Relaxed structures: P-6m2 WC(10-10) on P42/mnm MgH2(100)

10 cells of WC(10-10) on 6 of MgH2(100), with [1-21-9] along [010]; the film is strained by −0.2% and −2.5% in the plane and +0.8% along its normal. The learned potential PET-MAD placed the film on the substrate, for up to three pairs of terminations. DFT then relaxed up to 6 Å on each side of the interface, with the rest of the substrate held and the rest of the film rigid, and the same atoms of each slab alone.

The interface (50 C, 108 H, 54 Mg and 50 W atoms), relaxed in r2SCAN+rVV10:
262
Lattice="0 8.9351 0 -8.9631 0 0 0 0 44.8" pbc="T T F"
H -7.473 0.658 6.644
H -4.485 0.658 6.644
H -1.498 0.658 6.644
H -7.473 5.125 6.644
H -4.485 5.125 6.644
H -1.498 5.125 6.644
Mg -5.978 0.104 7.61
Mg -2.99 0.104 7.61
Mg -0.003 0.104 7.61
Mg -5.978 4.572 7.61
Mg -2.99 4.572 7.61
Mg -0.003 4.572 7.61
H -7.471 3.487 8.443
H -4.484 3.487 8.443
H -1.496 3.487 8.443
H -7.471 7.955 8.443
H -4.484 7.955 8.443
H -1.496 7.955 8.443
H -5.975 1.291 9.071
H -2.987 1.291 9.071
H 0.001 1.291 9.071
H -5.975 5.758 9.071
H -2.987 5.758 9.071
H 0.001 5.758 9.071
Mg -7.467 2.234 9.883
Mg -4.48 2.234 9.883
Mg -1.492 2.234 9.883
Mg -7.467 6.702 9.883
Mg -4.48 6.702 9.883
Mg -1.492 6.702 9.883
H -8.961 3.107 10.752
H -5.974 3.107 10.752
H -2.986 3.107 10.752
H -8.961 7.575 10.752
H -5.974 7.575 10.752
H -2.986 7.575 10.752
H -7.468 0.877 11.253
H -4.481 0.877 11.253
H -1.493 0.877 11.253
H -7.468 5.345 11.253
H -4.481 5.345 11.253
H -1.493 5.345 11.253
Mg -5.975 0 12.103
Mg -2.988 0 12.103
Mg 0 0 12.103
Mg -5.975 4.468 12.103
Mg -2.988 4.468 12.103
Mg 0 4.468 12.103
H -7.469 3.596 12.975
H -4.482 3.596 12.975
H -1.494 3.596 12.975
H -7.469 8.063 12.975
H -4.482 8.063 12.975
H -1.494 8.063 12.975
H -5.975 1.362 13.465
H -2.988 1.362 13.465
H 0 1.362 13.465
H -5.975 5.829 13.465
H -2.988 5.829 13.465
H 0 5.829 13.465
Mg -7.469 2.234 14.337
Mg -4.482 2.234 14.337
Mg -1.494 2.234 14.337
Mg -7.469 6.701 14.337
Mg -4.482 6.701 14.337
Mg -1.494 6.701 14.337
H -5.975 3.106 15.209
H -2.988 3.106 15.209
H 0 3.106 15.209
H -5.975 7.573 15.209
H -2.988 7.573 15.209
H 0 7.573 15.209
H -7.469 0.872 15.699
H -4.482 0.872 15.699
H -1.494 0.872 15.699
H -7.469 5.34 15.699
H -4.482 5.34 15.699
H -1.494 5.34 15.699
Mg -5.975 0 16.571
Mg -2.988 0 16.571
Mg 0 0 16.571
Mg -5.975 4.468 16.571
Mg -2.988 4.468 16.571
Mg 0 4.468 16.571
H -7.469 3.596 17.443
H -4.482 3.596 17.443
H -1.494 3.596 17.443
H -7.469 8.063 17.443
H -4.482 8.063 17.443
H -1.494 8.063 17.443
H -5.975 1.362 17.933
H -2.988 1.362 17.933
H 0 1.362 17.933
H -5.975 5.829 17.933
H -2.988 5.829 17.933
H 0 5.829 17.933
Mg -7.469 2.234 18.805
Mg -4.482 2.234 18.805
Mg -1.494 2.234 18.805
Mg -7.469 6.701 18.805
Mg -4.482 6.701 18.805
Mg -1.494 6.701 18.805
H -5.975 3.106 19.677
H -2.988 3.106 19.677
H 0 3.106 19.677
H -5.975 7.573 19.677
H -2.988 7.573 19.677
H 0 7.573 19.677
H -7.469 0.872 20.166
H -4.482 0.872 20.166
H -1.494 0.872 20.166
H -7.469 5.34 20.166
H -4.482 5.34 20.166
H -1.494 5.34 20.166
Mg -2.992 0.009 21.027
Mg 0 0.005 21.032
Mg -8.96 4.462 21.017
Mg -5.978 4.458 21.023
Mg -2.985 4.463 21.029
Mg -5.971 8.914 21.044
H -7.485 3.58 21.905
H -4.473 3.599 21.896
H -1.478 3.612 21.938
H -7.479 8.071 21.913
H -4.458 8.053 21.95
H -1.51 8.084 21.911
H -6.016 5.822 22.339
H -8.934 5.857 22.317
H -5.931 1.35 22.361
H -2.96 1.365 22.393
H -0.041 1.358 22.415
H -3.001 5.832 22.364
Mg -7.456 2.182 23.198
Mg -4.43 2.256 23.249
Mg -4.545 6.609 23.245
Mg -1.451 6.685 23.163
Mg -1.52 2.274 23.325
Mg -7.489 6.683 23.27
H -5.967 3.031 24.035
H -6.015 7.53 24.098
H -0.008 7.574 24.183
H -8.94 2.944 24.315
H -2.984 3.125 24.255
H -2.949 7.26 24.272
H -1.402 5.263 24.415
H -7.396 0.741 24.466
H -4.436 0.793 24.544
H -7.473 5.208 24.532
H -1.55 0.746 24.622
H -4.591 5.193 24.562
Mg -5.93 0.003 25.408
Mg -3.071 8.769 25.392
Mg -8.882 0.294 25.48
Mg -6.081 4.133 25.505
Mg -8.956 4.491 25.514
Mg -2.923 5.193 25.515
H -4.648 7.598 26.122
H -6.598 2.2 26.23
H -4.453 2.98 26.244
H -6.644 6.582 26.242
H -0.41 7.355 26.247
H -2.058 2.256 26.301
C -4.725 3.151 27.309
C -7.478 4.115 27.306
C -1.202 4.894 27.334
C -6.578 6.698 27.337
C -0.277 7.591 27.322
C -8.408 1.318 27.401
C -2.09 2.241 27.402
C -3.845 5.757 27.427
C -5.661 0.458 27.467
C -2.908 8.525 27.473
W -6.582 2.251 28.028
W -4.741 7.592 28.053
W -7.429 8.514 28.142
W -1.174 0.453 28.201
W -3.889 1.325 28.178
W -0.266 3.129 28.162
W -2.949 4.036 28.213
W -5.652 4.929 28.161
W -8.368 5.804 28.175
W -2.094 6.7 28.173
C -4.317 0.004 29.833
C -7.005 0.903 29.823
C -0.727 1.798 29.85
C -3.426 2.68 29.841
C -6.108 3.571 29.797
C -8.796 4.469 29.828
C -5.209 6.274 29.81
C -7.896 7.157 29.821
C -1.624 8.038 29.849
C -2.52 5.373 29.852
W -8.793 0.008 30.689
W -2.525 0.897 30.694
W -5.217 1.792 30.677
W -7.894 2.687 30.677
W -1.626 3.579 30.696
W -4.323 4.476 30.685
W -6.998 5.366 30.676
W -0.724 6.26 30.691
W -3.422 7.154 30.685
W -6.107 8.051 30.673
C -5.658 0.452 32.366
C -8.347 1.345 32.366
C -2.073 2.239 32.366
C -4.762 3.132 32.366
C -7.451 4.026 32.366
C -1.177 4.919 32.366
C -3.865 5.813 32.366
C -6.554 6.706 32.366
C -0.28 7.6 32.366
C -2.969 8.493 32.366
W -1.179 0.454 33.22
W -3.868 1.347 33.22
W -6.557 2.241 33.22
W -0.283 3.134 33.22
W -2.972 4.028 33.22
W -5.661 4.921 33.22
W -8.35 5.815 33.22
W -2.076 6.708 33.22
W -4.765 7.602 33.22
W -7.454 8.495 33.22
C -4.318 0.005 34.902
C -7.007 0.899 34.902
C -0.733 1.792 34.902
C -3.422 2.686 34.902
C -6.111 3.579 34.902
C -8.8 4.473 34.902
C -2.526 5.366 34.902
C -5.214 6.26 34.902
C -7.903 7.153 34.902
C -1.629 8.047 34.902
W -8.799 0.008 35.766
W -2.525 0.901 35.766
W -5.214 1.795 35.766
W -7.903 2.688 35.766
W -1.629 3.582 35.766
W -4.318 4.476 35.766
W -7.007 5.369 35.766
W -0.733 6.263 35.766
W -3.421 7.156 35.766
W -6.11 8.05 35.766
C -5.665 0.454 37.47
C -8.354 1.347 37.47
C -2.08 2.241 37.47
C -4.769 3.134 37.47
C -7.458 4.028 37.47
C -1.184 4.921 37.47
C -3.873 5.815 37.47
C -6.562 6.708 37.47
C -0.288 7.602 37.47
C -2.977 8.495 37.47
W -1.183 0.455 38.228
W -3.872 1.348 38.228
W -6.561 2.242 38.228
W -0.287 3.135 38.228
W -2.975 4.029 38.228
W -5.664 4.922 38.228
W -8.353 5.816 38.228
W -2.079 6.709 38.228
W -4.768 7.603 38.228
W -7.457 8.496 38.228

The strained slab of P-6m2 WC(10-10) alone (50 C and 50 W atoms), relaxed in r2SCAN+rVV10:
100
Lattice="0 8.9351 0 -8.9631 0 0 0 0 24" pbc="T T F"
C -5.658 0.419 6.624
C -8.347 1.312 6.624
C -2.073 2.206 6.624
C -4.762 3.099 6.624
C -7.45 3.993 6.624
C -1.176 4.886 6.624
C -3.865 5.78 6.624
C -6.554 6.673 6.624
C -0.28 7.567 6.624
C -2.969 8.46 6.624
W -1.176 0.419 7.258
W -3.865 1.312 7.258
W -6.554 2.206 7.258
W -0.28 3.099 7.258
W -2.969 3.993 7.258
W -5.658 4.886 7.258
W -8.347 5.78 7.258
W -2.073 6.673 7.258
W -4.762 7.567 7.258
W -7.451 8.46 7.258
C -7.003 0.866 8.974
C -0.728 1.759 8.974
C -3.417 2.653 8.974
C -6.106 3.546 8.974
C -8.795 4.44 8.974
C -2.521 5.333 8.974
C -5.21 6.227 8.974
C -7.899 7.12 8.974
C -1.625 8.014 8.974
C -4.314 8.907 8.974
W -2.521 0.866 9.817
W -5.21 1.759 9.817
W -7.899 2.653 9.817
W -1.625 3.546 9.817
W -4.313 4.44 9.817
W -7.002 5.333 9.817
W -0.728 6.227 9.817
W -3.417 7.12 9.817
W -6.106 8.014 9.817
W -8.795 8.907 9.817
C -5.657 0.418 11.503
C -8.346 1.312 11.503
C -2.071 2.205 11.503
C -4.76 3.099 11.503
C -7.449 3.992 11.503
C -1.175 4.886 11.503
C -3.864 5.779 11.503
C -6.553 6.673 11.503
C -0.279 7.566 11.503
C -2.968 8.46 11.503
W -1.178 0.42 12.357
W -3.867 1.313 12.357
W -6.556 2.207 12.357
W -0.282 3.1 12.357
W -2.971 3.994 12.357
W -5.66 4.888 12.357
W -8.349 5.781 12.357
W -2.074 6.675 12.357
W -4.763 7.568 12.357
W -7.452 8.462 12.357
C -7.006 0.865 14.038
C -0.732 1.759 14.038
C -3.421 2.652 14.038
C -6.109 3.546 14.038
C -8.798 4.439 14.038
C -2.524 5.333 14.038
C -5.213 6.226 14.038
C -7.902 7.12 14.038
C -1.628 8.013 14.038
C -4.317 8.907 14.038
W -2.524 0.868 14.903
W -5.213 1.761 14.903
W -7.902 2.655 14.903
W -1.627 3.548 14.903
W -4.316 4.442 14.903
W -7.005 5.335 14.903
W -0.731 6.229 14.903
W -3.42 7.122 14.903
W -6.109 8.016 14.903
W -8.798 8.909 14.903
C -5.664 0.42 16.607
C -8.353 1.313 16.607
C -2.079 2.207 16.607
C -4.768 3.1 16.607
C -7.457 3.994 16.607
C -1.183 4.888 16.607
C -3.872 5.781 16.607
C -6.561 6.675 16.607
C -0.286 7.568 16.607
C -2.975 8.462 16.607
W -1.182 0.421 17.365
W -3.87 1.315 17.365
W -6.559 2.208 17.365
W -0.285 3.102 17.365
W -2.974 3.995 17.365
W -5.663 4.889 17.365
W -8.352 5.782 17.365
W -2.078 6.676 17.365
W -4.767 7.569 17.365
W -7.456 8.463 17.365
